Relaxed crystal structures

KAu3Sn3 (Pmmn), relaxed in PBE:
{"group": "Pmmn", "origin": 2, "cell": {"a": 4.737, "b": 7.88, "c": 9.493}, "sites": [["K", "2a", 0.25, 0.25, 0.2357], ["Au", "2b", 0.25, 0.75, 0.4299], ["Au", "4e", 0.25, 0.0347, 0.9163], ["Sn", "2b", 0.25, 0.75, 0.1154], ["Sn", "4e", 0.25, 0.0483, 0.6216]]}

KAu (Pm-3m), relaxed in PBE:
{"group": "Pm-3m", "cell": {"a": 4.016}, "sites": [["Au", "1a", 0, 0, 0], ["K", "1b", 0.5, 0.5, 0.5]]}

K4Au3 (I-43d), relaxed in PBE:
{"group": "I-43d", "cell": {"a": 10.109}, "sites": [["Au", "12a", 0.375, 0, 0.25], ["K", "16c", 0.074, 0.074, 0.074]]}

AuSn4 (Ccce), relaxed in PBE:
{"group": "Ccce", "origin": 1, "cell": {"a": 6.669, "b": 11.919, "c": 6.629}, "sites": [["Au", "4a", 0, 0, 0], ["Sn", "16i", 0.3374, 0.1297, 0.1668]]}

K3Au2 (P-3m1), relaxed in PBE:
{"group": "P-3m1", "cell": {"a": 5.728, "c": 6.887}, "sites": [["Au", "2d", "1/3", "2/3", 0.1784], ["K", "2d", "1/3", "2/3", 0.6786], ["K", "1a", 0, 0, 0]]}

K3Au2 (Pnma), relaxed in PBE:
{"group": "Pnma", "cell": {"a": 8.855, "b": 4.842, "c": 18.504}, "sites": [["Au", "4c", 0.7738, 0.25, 0.5402], ["Au", "4c", 0.1314, 0.25, 0.1994], ["K", "4c", 0.0061, 0.25, 0.3895], ["K", "4c", 0.8739, 0.25, 0.9363], ["K", "4c", 0.1591, 0.25, 0.7833]]}

KAuSn (P63/mmc), relaxed in PBE:
{"group": "P6_3/mmc", "cell": {"a": 4.691, "c": 10.639}, "sites": [["K", "2a", 0, 0, 0], ["Au", "2c", "1/3", "2/3", 0.25], ["Sn", "2d", "1/3", "2/3", 0.75]]}
